Relaxed structures from a DFT study of Ge on Ga's site next to interstitial O in Ga2O3 (C2/m)

They can include metastable forms and reference structures, such as a clean host or a free molecule. Learned potentials proposed many of the starting structures, and made any amorphous part.

A periodic cell (Ga67GeO103, charge +1), relaxed in DD-r2SCAN (26.5% exact exchange):
171
Lattice="-3.3153 -4.5262 -11.2031 -1.3831 -12.0698 5.6015 -10.7797 6.0349 -5.6015" pbc="T T T"
Ga -13.399 1.516 -15.155
O -12.953 -4.52 -13.408
O -12.94 -1.491 -13.409
O -12.946 1.526 -13.393
Ga -10.051 -3.025 -12.903
Ga -10.081 -0.021 -12.86
O -9.1 -1.524 -12.563
O -9.112 -4.533 -12.541
Ga -13.307 -6.023 -12.259
Ga -13.348 -2.975 -12.308
Ga -13.295 0.026 -12.252
O -11.394 -3.046 -11.593
O -11.414 0.013 -11.572
O -11.425 -5.921 -11.478
O -5.342 -4.523 -11.543
O -13.466 -4.378 -10.913
O -13.448 -1.479 -10.868
O -13.405 -7.516 -10.819
O -7.412 -6.017 -10.831
O -7.397 -3.03 -10.829
Ge -11.61 -4.368 -10.308
Ga -11.576 -10.644 -10.159
Ga -11.542 -7.719 -10.209
Ga -5.515 -6.025 -10.157
Ga -5.5 -3.014 -10.15
Ga -11.587 -1.393 -10.179
Ga -11.583 1.555 -10.162
O -9.666 -7.607 -9.879
O -9.698 -1.487 -9.866
O -3.612 -6.025 -9.836
O -9.813 -4.527 -9.836
O -9.687 1.525 -9.847
Ga -8.671 -9.103 -9.553
Ga -8.762 -6.057 -9.566
Ga -8.74 -3.009 -9.568
Ga -8.697 0.016 -9.566
O -11.889 -2.951 -9.106
O -11.937 -12.124 -9.011
O -11.902 -9.162 -9.009
O -5.868 -7.533 -9.024
O -12.438 -5.388 -9.045
O -5.844 -4.518 -9.005
O -5.83 -1.503 -9.01
O -11.937 0.053 -9.009
O -11.935 3.035 -8.996
O -11.694 -6.52 -8.722
O -8.232 -12.092 -7.789
O -8.213 -9.087 -7.795
O -8.31 -6.047 -7.807
O -8.282 -3.031 -7.814
O -8.265 -0.009 -7.801
Ga -5.408 -10.558 -7.264
Ga -5.405 -7.522 -7.27
Ga -11.508 -3.046 -7.294
Ga -5.392 -13.572 -7.244
Ga -11.471 -9.105 -7.243
Ga -5.382 -4.514 -7.248
Ga -5.396 -1.506 -7.243
Ga -11.47 0 -7.249
Ga -11.478 3.022 -7.234
O -4.404 -12.06 -6.962
O -10.47 -10.6 -6.961
O -4.438 -9.036 -7.004
O -4.405 -6.028 -6.973
O -10.488 -4.53 -6.98
O -4.403 -3.008 -6.956
O -10.515 -1.535 -7.005
O -10.492 1.511 -6.963
O -10.489 4.53 -6.954
Ga -11.327 -6.118 -6.944
O -10.417 -7.667 -6.838
Ga -8.617 -1.517 -6.653
Ga -8.595 1.506 -6.659
Ga -8.584 -13.586 -6.63
Ga -8.577 -10.585 -6.631
Ga -8.541 -7.584 -6.64
Ga -8.582 -4.528 -6.644
Ga -2.509 -2.998 -6.635
O -6.715 -13.592 -5.951
O -6.706 -10.576 -5.954
O -12.799 -9.042 -5.955
O -6.715 -7.53 -5.966
O -6.725 -4.528 -5.974
O -6.737 -1.52 -5.963
O -6.726 1.498 -5.967
O -12.806 -6.031 -5.901
O -8.766 -3.019 -5.254
O -8.772 -0.01 -5.264
O -8.761 3.012 -5.257
O -8.746 -12.08 -5.241
O -8.724 -9.08 -5.226
O -8.768 -6.03 -5.25
O -2.675 -4.51 -5.245
O -2.68 -1.5 -5.226
Ga -6.864 -12.071 -4.559
Ga -6.885 -6.033 -4.572
Ga -6.896 -3.015 -4.57
Ga -6.9 -0.017 -4.584
Ga -6.886 2.986 -4.581
Ga -6.875 -9.063 -4.546
Ga -12.988 -7.525 -4.515
O -4.953 -12.059 -4.259
O -4.98 -9.04 -4.259
O -4.975 -15.073 -4.239
O -11.077 -7.522 -4.216
O -4.991 -6.024 -4.248
O -11.065 -4.529 -4.233
O -5.006 -3.015 -4.235
O -11.068 -1.511 -4.245
O -5.013 -0.009 -4.217
O -11.074 1.518 -4.237
Ga -10.08 -9.036 -3.966
Ga -4.003 -7.529 -3.967
Ga -4.006 -4.517 -3.96
Ga -10.082 -3.015 -3.951
Ga -10.09 0.004 -3.97
Ga -10.087 3.029 -3.972
Ga -3.987 -13.569 -3.941
Ga -3.989 -10.545 -3.943
Ga -10.064 -6.029 -3.924
Ga -4.016 -1.512 -3.944
O -7.199 -10.571 -3.402
O -7.229 -7.537 -3.419
O -7.241 -4.526 -3.426
O -7.258 -1.51 -3.403
O -7.251 1.487 -3.428
O -3.555 -13.556 -2.175
O -3.676 -10.521 -2.154
O -9.632 -9.051 -2.199
O -3.542 -7.537 -2.204
O -9.615 -6.037 -2.174
O -3.569 -4.512 -2.194
O -9.616 -3.005 -2.177
O -3.566 -1.51 -2.18
O -3.562 1.498 -2.175
Ga -6.787 -7.531 -1.655
Ga -6.758 -4.528 -1.678
Ga -6.76 -10.557 -1.639
Ga -6.791 -1.495 -1.649
O -5.786 -6.032 -1.373
O -11.86 -4.514 -1.354
O -5.818 -3.002 -1.357
O -5.803 -12.075 -1.331
O -5.815 -9.03 -1.339
Ga -3.887 -6.03 -1.053
Ga -3.909 -12.052 -1.025
Ga -3.921 -9.028 -1.02
Ga -9.982 -7.555 -1.037
Ga -9.976 -4.536 -1.039
Ga -3.907 -3.014 -1.033
Ga -3.892 -0.006 -1.026
O -2.025 -9.066 -0.377
O -8.107 -7.553 -0.356
O -2.018 -6.035 -0.364
O -8.095 -4.544 -0.386
O -2.034 -3.004 -0.352
O -4.053 -4.534 0.344
O -4.062 -10.564 0.386
O -4.055 -7.551 0.353
O -10.138 -6.036 0.358
Ga -2.18 -7.54 1.024
Ga -2.188 -4.52 1.033
Ga -2.199 -10.551 1.068
O -6.379 -9.075 1.378
O -6.361 -6.072 1.357
Ga -5.393 -10.581 1.662
Ga -5.376 -7.576 1.654
O -2.541 -12.052 2.228
O -2.519 -9.038 2.194
O -2.531 -6.036 2.176
Ga -2.073 -12.062 3.982

A periodic cell (Ga67GeO103, charge -1), relaxed in DD-r2SCAN (26.5% exact exchange):
171
Lattice="-3.3153 -4.5262 -11.2031 -1.3831 -12.0698 5.6015 -10.7797 6.0349 -5.6015" pbc="T T T"
Ga -13.381 1.5 -15.163
O -12.968 -4.499 -13.403
O -12.972 -1.492 -13.403
O -12.964 1.533 -13.387
Ga -10.051 -2.992 -12.876
Ga -10.074 0.045 -12.873
O -9.079 -4.511 -12.605
O -9.085 -1.478 -12.574
Ga -13.299 -3 -12.254
Ga -13.24 -6.011 -12.213
Ga -13.3 0.011 -12.243
O -11.417 -5.912 -11.614
O -5.333 -4.527 -11.555
O -11.399 -2.95 -11.606
O -11.417 0.011 -11.576
O -13.444 -4.478 -10.851
O -13.458 -1.494 -10.855
O -7.392 -6.041 -10.829
O -7.332 -2.977 -10.846
O -13.407 -7.522 -10.722
Ga -11.488 -4.41 -10.288
Ga -5.522 -6.034 -10.151
Ga -5.476 -3.011 -10.163
Ga -11.564 -1.462 -10.182
Ga -11.593 1.521 -10.159
O -9.59 -4.449 -9.941
Ga -11.726 -7.565 -9.782
O -9.765 -7.545 -9.81
O -3.622 -6.028 -9.83
O -9.663 -1.482 -9.847
O -9.697 1.514 -9.813
Ga -8.776 -9.065 -9.564
Ga -8.769 -6.025 -9.566
Ga -8.691 0.024 -9.551
Ga -8.647 -2.97 -9.549
O -11.718 -9.332 -9.087
O -11.904 -12.132 -9.033
O -5.854 -7.545 -9.002
O -11.62 -5.744 -9.049
O -5.857 -4.517 -9.016
O -11.886 -2.96 -9.044
O -5.794 -1.503 -8.996
O -11.927 0.013 -9.013
O -11.964 3.004 -8.97
O -12.562 -7.5 -7.959
O -8.25 -12.06 -7.782
O -8.268 -9.048 -7.809
O -8.252 -6.016 -7.812
O -8.3 -3.039 -7.768
O -8.257 -0.007 -7.784
Ga -11.58 -8.975 -7.274
Ge -11.581 -6.161 -7.306
Ga -11.472 -3.068 -7.28
Ga -11.478 -0.031 -7.25
Ga -5.352 -13.578 -7.242
Ga -5.382 -10.577 -7.243
Ga -5.39 -7.553 -7.248
Ga -5.45 -4.56 -7.247
Ga -5.308 -1.506 -7.233
Ga -11.496 2.996 -7.221
O -4.37 -12.07 -6.951
O -4.414 -9.057 -6.962
O -4.421 -6.042 -6.968
O -10.498 -1.545 -6.961
O -10.506 1.486 -6.952
O -10.51 4.505 -6.958
O -10.52 -10.502 -6.921
O -10.419 -7.474 -6.863
O -10.583 -4.65 -6.931
O -4.496 -3.089 -6.84
Ga -8.561 -7.533 -6.655
Ga -8.572 -13.567 -6.637
Ga -8.623 -10.538 -6.643
Ga -8.639 -4.557 -6.622
Ga -2.578 -3.032 -6.592
Ga -8.595 -1.518 -6.631
Ga -8.616 1.501 -6.637
O -6.692 -13.562 -5.963
O -6.722 -10.55 -5.967
O -6.722 -7.542 -5.965
O -6.717 -1.518 -5.966
O -6.754 1.518 -5.951
O -12.858 -9.087 -5.883
O -12.785 -5.965 -5.945
O -6.759 -4.547 -5.95
O -8.744 -12.059 -5.235
O -8.751 -9.051 -5.237
O -8.756 -6.025 -5.225
O -2.706 -4.545 -5.227
O -8.782 -3.032 -5.242
O -2.682 -1.481 -5.179
O -8.772 -0.012 -5.246
O -8.781 3.005 -5.249
Ga -6.876 -12.058 -4.565
Ga -6.885 -9.051 -4.572
Ga -6.899 -6.025 -4.551
Ga -6.888 -3.02 -4.58
Ga -6.89 -0.023 -4.573
Ga -6.889 2.977 -4.563
Ga -12.997 -7.567 -4.513
O -4.973 -15.103 -4.271
O -4.982 -12.038 -4.268
O -4.989 -9.042 -4.234
O -11.103 -7.553 -4.228
O -5 -6.037 -4.237
O -11.065 -4.512 -4.21
O -5.004 -3.018 -4.184
O -11.064 -1.512 -4.23
O -5.004 -0.013 -4.195
O -11.09 1.512 -4.239
Ga -3.986 -10.543 -3.963
Ga -10.092 -9.048 -3.966
Ga -3.998 -7.535 -3.959
Ga -10.11 -6.044 -3.97
Ga -10.097 0.009 -3.954
Ga -10.105 3.022 -3.961
Ga -4.043 -13.569 -3.908
Ga -4.021 -4.53 -3.931
Ga -10.073 -3.012 -3.916
Ga -4.019 -1.515 -3.904
O -7.234 -10.55 -3.415
O -7.23 -7.544 -3.42
O -7.229 -4.514 -3.414
O -7.244 -1.52 -3.42
O -7.236 1.484 -3.417
O -3.55 -10.585 -2.19
O -9.65 -9.07 -2.198
O -3.54 -7.545 -2.197
O -9.663 -6.072 -2.213
O -3.551 -4.525 -2.173
O -3.536 -1.512 -2.157
O -3.534 1.512 -2.184
O -4.144 -13.579 -2.104
O -9.637 -3.015 -2.148
Ga -6.752 -7.53 -1.668
Ga -6.778 -4.513 -1.651
Ga -6.779 -1.493 -1.656
Ga -6.825 -10.515 -1.647
O -5.78 -9.042 -1.375
O -5.769 -6.026 -1.405
O -11.839 -4.528 -1.346
O -5.796 -3.004 -1.349
O -5.879 -11.989 -1.245
Ga -9.997 -7.564 -1.052
Ga -3.969 -12.054 -0.997
Ga -3.882 -9.056 -1.046
Ga -3.894 -6.037 -1.031
Ga -9.927 -4.559 -1.031
Ga -3.909 -3.019 -1.011
Ga -3.888 0.004 -1.023
O -2.009 -9.059 -0.37
O -8.096 -7.601 -0.397
O -2.024 -6.04 -0.354
O -8.114 -4.638 -0.429
O -2.036 -3.026 -0.33
O -4.03 -7.574 0.347
O -10.152 -6.087 0.332
O -4.055 -10.562 0.369
O -4.082 -4.525 0.374
Ga -8.195 -6.143 0.926
Ga -2.17 -10.552 1.043
Ga -2.169 -7.549 1.03
Ga -2.213 -4.529 1.055
O -6.292 -6.112 1.276
O -6.359 -9.082 1.357
Ga -5.384 -10.585 1.659
Ga -5.341 -7.592 1.651
O -2.514 -12.06 2.206
O -2.514 -9.048 2.2
O -2.522 -6.05 2.196
Ga -2.06 -12.067 3.97

A periodic cell (Ga67GeO103, charge +2, net moment 1 μB), relaxed in r2SCAN:
171
Lattice="-3.3555 -4.5596 -11.2827 -1.3864 -12.1589 5.6413 -10.8701 6.0794 -5.6413" pbc="T T T"
Ga -13.529 -1.511 -15.262
Ga -13.51 1.547 -15.226
O -13.048 -4.572 -13.496
O -13.047 -1.564 -13.492
O -13.071 1.438 -13.441
Ga -10.187 -3.047 -12.952
Ga -10.196 -0.013 -12.94
O -9.183 -4.561 -12.665
O -9.198 -1.528 -12.662
Ga -13.384 -6.09 -12.388
Ga -13.414 -3.068 -12.333
Ga -13.402 -0.084 -12.322
O -5.393 -4.556 -11.656
O -11.508 -6.089 -11.627
O -11.522 -3.059 -11.645
O -11.519 -0.02 -11.62
O -13.549 -7.594 -10.997
O -7.434 -6.072 -10.938
O -13.571 -4.595 -10.908
O -7.461 -3.043 -10.928
O -13.573 -1.545 -10.918
Ga -11.644 -7.629 -10.287
Ga -11.677 -4.547 -10.277
Ga -11.679 -10.659 -10.247
Ga -5.538 -6.077 -10.237
Ga -5.605 -3.048 -10.24
Ga -11.687 -1.532 -10.229
Ga -11.657 1.48 -10.181
O -9.765 -7.586 -9.92
O -3.634 -6.056 -9.899
O -9.788 -4.575 -9.904
O -9.785 -1.532 -9.905
O -9.764 1.517 -9.883
Ga -8.792 -9.119 -9.632
Ga -8.76 -6.077 -9.637
Ga -8.798 -3.05 -9.628
Ga -8.796 -0.015 -9.607
O -12.047 -12.159 -9.073
O -11.939 -9.116 -9.081
O -5.91 -7.589 -9.067
O -5.911 -4.561 -9.074
O -12.046 -3.064 -9.083
O -5.918 -1.513 -9.082
O -12.03 -0.027 -9.052
O -12.054 3.032 -9.064
O -12.017 -6.098 -9.027
O -14.106 -8.339 -8.104
O -8.347 -3.059 -7.851
O -8.32 -12.158 -7.847
O -8.372 -9.094 -7.85
O -8.343 -6.078 -7.85
O -8.317 -0.015 -7.841
Ga -5.45 -10.654 -7.284
Ga -11.573 -9.147 -7.285
Ga -5.43 -7.612 -7.3
Ge -11.563 -6.077 -7.33
Ga -5.411 -4.568 -7.31
Ga -11.607 -3.031 -7.314
Ga -5.449 -1.524 -7.313
Ga -11.568 -0.01 -7.279
Ga -11.57 3.037 -7.288
O -4.452 -12.187 -7
O -10.586 -10.65 -7.001
O -4.449 -9.139 -7
O -10.632 -7.542 -7.026
O -4.44 -6.095 -6.997
O -10.631 -4.615 -7.038
O -4.404 -3.029 -7.049
O -10.587 -1.545 -7.004
O -10.579 1.515 -7.013
O -10.582 4.567 -7.033
Ga -8.683 -13.675 -6.691
Ga -8.677 -10.628 -6.707
Ga -8.636 -7.588 -6.682
Ga -8.622 -4.564 -6.688
Ga -8.671 -1.529 -6.691
Ga -8.672 1.514 -6.687
Ga -2.573 -3.217 -6.503
O -12.886 -6.11 -6.132
O -6.782 -13.674 -5.997
O -6.818 -10.61 -6.014
O -6.773 -7.59 -6.001
O -6.752 -4.556 -6.01
O -6.773 -1.535 -6.007
O -6.786 1.516 -5.998
O -12.883 -9.159 -5.949
O -2.682 -1.508 -5.381
O -8.863 -12.161 -5.289
O -8.856 -9.087 -5.303
O -8.836 -6.065 -5.3
O -8.834 -3.061 -5.308
O -8.835 -0.014 -5.287
O -8.839 3.043 -5.282
O -2.703 -4.613 -5.206
Ga -7.036 -12.122 -4.592
Ga -6.958 -9.1 -4.6
Ga -13.045 -7.643 -4.577
Ga -6.937 -6.075 -4.592
Ga -6.93 -3.036 -4.604
Ga -6.945 -0.004 -4.602
Ga -6.956 3.037 -4.591
Ga -4.248 -13.604 -4.458
O -5.136 -12.048 -4.352
O -5.074 -15.191 -4.281
O -5.05 -9.094 -4.259
O -11.151 -7.602 -4.292
O -5.04 -6.077 -4.256
O -11.163 -4.562 -4.297
O -5.003 -3.035 -4.301
O -11.168 -1.519 -4.258
O -5.014 -0.004 -4.302
O -11.165 1.525 -4.26
Ga -4.049 -10.599 -3.974
Ga -10.154 -9.122 -3.966
Ga -4.042 -7.588 -3.974
Ga -10.165 -6.082 -3.985
Ga -10.166 -3.037 -4.008
Ga -4.023 -1.515 -3.997
Ga -10.173 0.006 -3.989
Ga -4.066 -4.567 -3.926
O -7.356 -10.605 -3.438
O -7.32 -7.585 -3.44
O -7.281 -4.55 -3.449
O -7.284 -1.524 -3.443
O -7.287 1.509 -3.443
O -3.606 -13.149 -2.597
O -3.607 -10.586 -2.191
O -9.704 -9.118 -2.195
O -3.554 -7.569 -2.207
O -9.708 -6.09 -2.214
O -3.558 -4.551 -2.18
O -9.678 -3.052 -2.244
O -3.55 -1.515 -2.229
O -3.559 1.525 -2.202
Ga -6.862 -10.615 -1.675
Ga -6.844 -7.587 -1.668
Ga -6.812 -4.555 -1.676
Ga -6.812 -1.522 -1.671
O -5.85 -12.145 -1.409
O -5.85 -9.108 -1.373
O -5.833 -6.077 -1.383
O -11.975 -4.541 -1.39
O -5.819 -3.037 -1.385
Ga -3.941 -9.056 -1.055
Ga -10.037 -4.573 -1.093
Ga -3.918 -0.003 -1.058
Ga -10.065 -7.605 -1.036
Ga -3.928 -6.061 -1.03
Ga -3.91 -3.027 -1.04
Ga -4.009 -12.016 -0.941
O -2.045 -9.132 -0.354
O -8.176 -7.591 -0.357
O -8.156 -4.556 -0.376
O -2.035 -6.079 -0.339
O -2.03 -3.032 -0.344
O -4.082 -10.631 0.397
O -4.094 -7.595 0.354
O -10.222 -6.046 0.371
O -4.087 -4.554 0.368
Ga -2.203 -7.567 1.046
Ga -2.192 -10.592 1.073
Ga -2.205 -4.552 1.068
O -6.427 -9.115 1.37
O -6.417 -6.084 1.362
Ga -5.456 -10.629 1.688
Ga -5.43 -7.6 1.662
O -2.525 -12.162 2.153
O -2.585 -9.095 2.188
O -2.562 -6.075 2.225
Ga -2.133 -9.117 3.943
Ga -2.092 -12.155 3.962

A periodic cell (Ga67GeO103, charge +1), relaxed in r2SCAN:
171
Lattice="-3.3555 -4.5596 -11.2827 -1.3864 -12.1589 5.6413 -10.8701 6.0794 -5.6413" pbc="T T T"
Ga -13.522 1.527 -15.261
O -13.061 -4.553 -13.503
O -13.048 -1.502 -13.504
O -13.054 1.537 -13.488
Ga -10.144 -3.048 -12.998
Ga -10.176 -0.021 -12.954
O -9.187 -1.535 -12.654
O -9.198 -4.567 -12.631
Ga -13.468 -2.997 -12.397
Ga -13.427 -6.067 -12.347
Ga -13.415 0.026 -12.34
O -11.497 -3.063 -11.674
O -11.517 0.014 -11.653
O -11.526 -5.974 -11.559
O -5.397 -4.557 -11.622
O -13.589 -4.414 -10.995
O -13.525 -7.572 -10.898
O -7.483 -6.062 -10.912
O -7.468 -3.052 -10.909
O -13.568 -1.489 -10.948
Ge -11.711 -4.401 -10.376
Ga -11.642 -7.772 -10.286
Ga -11.689 -1.404 -10.252
Ga -11.679 -10.721 -10.231
Ga -5.571 -6.07 -10.228
Ga -5.556 -3.037 -10.221
Ga -11.685 1.567 -10.235
O -9.75 -7.665 -9.948
O -3.653 -6.07 -9.903
O -9.896 -4.56 -9.902
O -9.785 -1.496 -9.934
O -9.775 1.537 -9.915
Ga -8.749 -9.172 -9.618
Ga -8.841 -6.103 -9.631
Ga -8.818 -3.029 -9.633
Ga -8.777 0.017 -9.631
O -12.002 -2.967 -9.168
O -12.051 -12.213 -9.076
O -12.015 -9.227 -9.076
O -5.935 -7.59 -9.089
O -12.555 -5.421 -9.096
O -5.911 -4.552 -9.069
O -5.897 -1.515 -9.074
O -12.051 0.054 -9.075
O -12.048 3.058 -9.061
O -11.782 -6.575 -8.779
O -8.373 -6.091 -7.863
O -8.345 -3.052 -7.868
O -8.329 -0.008 -7.856
O -8.297 -12.181 -7.844
O -8.277 -9.155 -7.849
Ga -5.444 -13.673 -7.298
Ga -5.46 -10.636 -7.319
Ga -11.569 -9.171 -7.299
Ga -5.457 -7.577 -7.324
Ga -5.432 -4.548 -7.302
Ga -11.606 -3.068 -7.344
Ga -5.448 -1.518 -7.297
Ga -11.568 0 -7.304
Ga -11.576 3.044 -7.289
O -4.482 -9.103 -7.056
O -10.604 -1.546 -7.056
O -4.449 -12.149 -7.015
O -10.56 -10.677 -7.014
Ga -11.419 -6.161 -6.988
O -4.449 -6.072 -7.024
O -10.575 -4.561 -7.03
O -4.447 -3.03 -7.008
O -10.582 1.522 -7.015
O -10.58 4.563 -7.006
O -10.506 -7.726 -6.886
Ga -8.66 -13.687 -6.678
Ga -8.653 -10.663 -6.679
Ga -8.614 -7.64 -6.688
Ga -8.655 -4.561 -6.692
Ga -2.537 -3.021 -6.683
Ga -8.693 -1.527 -6.701
Ga -8.67 1.518 -6.707
O -6.775 -13.692 -5.991
O -6.765 -10.654 -5.994
O -12.905 -9.107 -5.996
O -6.774 -7.586 -6.006
O -6.783 -4.561 -6.014
O -6.796 -1.53 -6.003
O -6.785 1.51 -6.006
O -12.912 -6.075 -5.94
O -8.821 -12.169 -5.281
O -8.799 -9.147 -5.265
O -8.843 -6.075 -5.289
O -2.703 -4.542 -5.286
O -8.84 -3.041 -5.293
O -2.708 -1.51 -5.266
O -8.848 -0.01 -5.304
O -8.837 3.034 -5.297
Ga -6.924 -12.16 -4.59
Ga -6.934 -9.13 -4.577
Ga -6.944 -6.077 -4.604
Ga -6.955 -3.037 -4.601
Ga -6.959 -0.016 -4.615
Ga -6.944 3.008 -4.613
Ga -13.095 -7.58 -4.546
O -5.02 -15.185 -4.267
O -4.999 -12.15 -4.288
O -5.025 -9.105 -4.288
O -5.036 -6.068 -4.276
O -11.156 -4.562 -4.261
O -5.05 -3.037 -4.263
O -11.159 -1.522 -4.274
O -11.165 1.528 -4.265
O -11.168 -7.577 -4.242
O -5.057 -0.01 -4.243
Ga -4.023 -13.67 -3.966
Ga -4.031 -10.624 -3.97
Ga -10.163 -9.102 -3.991
Ga -4.039 -7.584 -3.993
Ga -10.147 -6.073 -3.951
Ga -4.042 -4.55 -3.986
Ga -10.165 -3.037 -3.977
Ga -4.052 -1.523 -3.97
Ga -10.174 0.003 -3.996
Ga -10.17 3.051 -3.998
O -7.311 -4.559 -3.451
O -7.321 1.499 -3.453
O -7.269 -10.649 -3.427
O -7.298 -7.593 -3.444
O -7.328 -1.521 -3.429
O -3.577 -13.656 -2.19
O -3.706 -10.599 -2.169
O -9.699 -9.117 -2.214
O -3.564 -7.593 -2.219
O -9.683 -6.081 -2.189
O -3.589 -4.545 -2.209
O -9.685 -3.028 -2.192
O -3.586 -1.521 -2.195
O -3.583 1.509 -2.19
Ga -6.815 -10.634 -1.653
Ga -6.842 -7.586 -1.67
Ga -6.812 -4.561 -1.693
Ga -6.844 -1.507 -1.665
O -5.832 -6.077 -1.385
O -11.954 -4.548 -1.367
O -5.864 -3.024 -1.37
O -5.851 -12.164 -1.343
O -5.863 -9.096 -1.35
Ga -3.919 -6.074 -1.063
Ga -3.943 -12.142 -1.033
Ga -3.954 -9.094 -1.028
Ga -10.061 -7.61 -1.046
Ga -10.056 -4.569 -1.048
Ga -3.938 -3.036 -1.042
Ga -3.923 -0.006 -1.035
O -2.042 -9.133 -0.377
O -8.17 -7.608 -0.356
O -2.033 -6.08 -0.365
O -8.157 -4.58 -0.388
O -2.049 -3.027 -0.353
O -4.084 -4.568 0.343
O -4.094 -10.643 0.386
O -4.087 -7.606 0.353
O -10.217 -6.081 0.357
Ga -2.195 -7.596 1.032
Ga -2.202 -4.554 1.041
Ga -2.215 -10.629 1.077
O -6.427 -9.142 1.39
O -6.408 -6.117 1.369
Ga -5.432 -10.659 1.677
Ga -5.416 -7.633 1.668
O -2.568 -12.141 2.244
O -2.546 -9.105 2.209
O -2.557 -6.081 2.19
Ga -2.084 -12.152 4.008

A periodic cell (Ga67GeO103, charge -1), relaxed in r2SCAN:
171
Lattice="-3.3555 -4.5596 -11.2827 -1.3864 -12.1589 5.6413 -10.8701 6.0794 -5.6413" pbc="T T T"
Ga -13.502 1.511 -15.268
O -13.075 -4.533 -13.499
O -13.08 -1.504 -13.498
O -13.072 1.544 -13.481
Ga -10.143 -3.015 -12.971
Ga -10.168 0.044 -12.967
O -9.166 -4.546 -12.696
O -9.171 -1.489 -12.665
Ga -13.358 -6.056 -12.302
Ga -13.418 -3.022 -12.344
Ga -13.419 0.01 -12.331
O -11.52 -5.965 -11.693
O -11.501 -2.972 -11.687
O -11.519 0.011 -11.655
O -5.389 -4.56 -11.633
O -7.463 -6.086 -10.908
O -13.562 -4.513 -10.932
O -7.403 -2.999 -10.925
O -13.576 -1.506 -10.935
O -13.529 -7.579 -10.806
Ga -11.588 -4.442 -10.363
Ga -11.666 -1.473 -10.253
Ga -5.576 -6.079 -10.222
Ga -5.531 -3.033 -10.234
Ga -11.696 1.533 -10.229
O -9.676 -4.482 -10.009
Ga -11.827 -7.623 -9.864
O -9.849 -7.602 -9.88
O -3.663 -6.072 -9.897
O -9.75 -1.494 -9.915
O -9.785 1.526 -9.88
Ga -8.852 -9.133 -9.628
Ga -8.847 -6.07 -9.631
Ga -8.726 -2.992 -9.615
Ga -8.771 0.024 -9.616
O -11.832 -9.4 -9.154
O -12.018 -12.22 -9.098
O -5.92 -7.601 -9.066
O -11.728 -5.792 -9.123
O -5.923 -4.55 -9.08
O -11.999 -2.984 -9.11
O -5.858 -1.514 -9.06
O -12.039 0.013 -9.077
O -12.077 3.026 -9.034
O -12.678 -7.558 -8.01
O -8.33 -9.116 -7.863
O -8.315 -6.06 -7.867
O -8.314 -12.149 -7.836
O -8.364 -3.061 -7.823
O -8.321 -0.006 -7.839
Ge -11.681 -6.207 -7.361
Ga -5.434 -10.656 -7.297
Ga -11.68 -9.042 -7.328
Ga -5.442 -7.61 -7.302
Ga -5.502 -4.596 -7.3
Ga -11.57 -3.089 -7.335
Ga -5.35 -1.517 -7.288
Ga -11.574 -0.031 -7.304
Ga -11.594 3.019 -7.275
O -4.413 -12.159 -7.004
O -10.611 -10.579 -6.974
O -4.458 -9.125 -7.013
O -4.464 -6.088 -7.02
O -10.673 -4.682 -6.984
O -10.587 -1.556 -7.014
O -10.596 1.498 -7.004
O -10.6 4.539 -7.009
O -10.507 -7.534 -6.913
O -4.541 -3.116 -6.885
Ga -8.646 -13.667 -6.685
Ga -8.699 -10.616 -6.691
Ga -8.635 -7.588 -6.703
Ga -8.714 -4.59 -6.671
Ga -8.669 -1.528 -6.68
Ga -8.691 1.513 -6.685
Ga -2.608 -3.056 -6.638
O -6.75 -13.663 -6.003
O -6.781 -10.629 -6.007
O -6.781 -7.598 -6.004
O -12.894 -6.011 -5.979
O -6.818 -4.581 -5.989
O -6.773 -1.529 -6.007
O -6.813 1.531 -5.99
O -12.964 -9.155 -5.921
O -8.819 -12.148 -5.274
O -8.825 -9.119 -5.276
O -8.832 -6.07 -5.264
O -2.735 -4.58 -5.266
O -8.857 -3.053 -5.283
O -8.846 -0.011 -5.287
O -8.856 3.029 -5.289
O -2.711 -1.494 -5.219
Ga -6.935 -12.146 -4.596
Ga -6.944 -9.118 -4.603
Ga -6.958 -6.069 -4.581
Ga -6.946 -3.042 -4.612
Ga -6.947 -0.024 -4.606
Ga -6.948 2.999 -4.593
Ga -13.103 -7.621 -4.544
O -5.016 -15.215 -4.3
O -5.026 -12.126 -4.297
O -5.032 -9.109 -4.262
O -11.194 -7.609 -4.253
O -5.045 -6.081 -4.266
O -11.154 -1.523 -4.259
O -11.18 1.523 -4.267
O -11.155 -4.545 -4.238
O -5.048 -3.04 -4.208
O -5.048 -0.013 -4.22
Ga -4.021 -10.62 -3.99
Ga -10.174 -9.115 -3.991
Ga -4.034 -7.59 -3.985
Ga -10.193 -6.088 -3.994
Ga -4.058 -4.564 -3.955
Ga -10.179 0.009 -3.981
Ga -10.188 3.044 -3.987
Ga -4.078 -13.669 -3.936
Ga -10.156 -3.034 -3.943
Ga -4.055 -1.526 -3.928
O -7.304 -10.627 -3.439
O -7.299 -7.6 -3.444
O -7.299 -4.546 -3.439
O -7.314 -1.531 -3.446
O -7.305 1.494 -3.442
O -3.569 -10.663 -2.206
O -9.717 -9.135 -2.213
O -3.562 -7.6 -2.212
O -9.729 -6.115 -2.227
O -3.571 -4.558 -2.188
O -9.705 -3.036 -2.165
O -3.556 -1.523 -2.171
O -3.556 1.523 -2.199
O -4.192 -13.68 -2.119
Ga -6.88 -10.591 -1.661
Ga -6.805 -7.585 -1.683
Ga -6.835 -4.544 -1.664
Ga -6.835 -1.505 -1.671
O -5.826 -9.107 -1.387
O -5.816 -6.068 -1.416
O -11.932 -4.561 -1.36
O -5.842 -3.026 -1.361
O -5.927 -12.074 -1.251
Ga -3.913 -9.123 -1.055
Ga -10.076 -7.619 -1.061
Ga -4.002 -12.142 -1.004
Ga -3.926 -6.081 -1.039
Ga -10.005 -4.591 -1.039
Ga -3.941 -3.042 -1.019
Ga -3.919 0.004 -1.031
O -2.024 -9.125 -0.37
O -8.157 -7.656 -0.397
O -2.039 -6.084 -0.354
O -8.176 -4.661 -0.425
O -2.051 -3.048 -0.33
O -4.062 -7.629 0.347
O -10.229 -6.13 0.331
O -4.088 -10.638 0.37
O -4.112 -4.559 0.374
Ga -8.256 -6.189 0.933
Ga -2.184 -7.605 1.037
Ga -2.186 -10.629 1.053
Ga -2.227 -4.562 1.064
O -6.339 -6.155 1.29
O -6.407 -9.148 1.369
Ga -5.424 -10.662 1.674
Ga -5.38 -7.648 1.666
O -2.541 -12.148 2.223
O -2.54 -9.114 2.214
O -2.548 -6.095 2.211
Ga -2.071 -12.156 3.997
Ga -2.047 -9.119 3.986
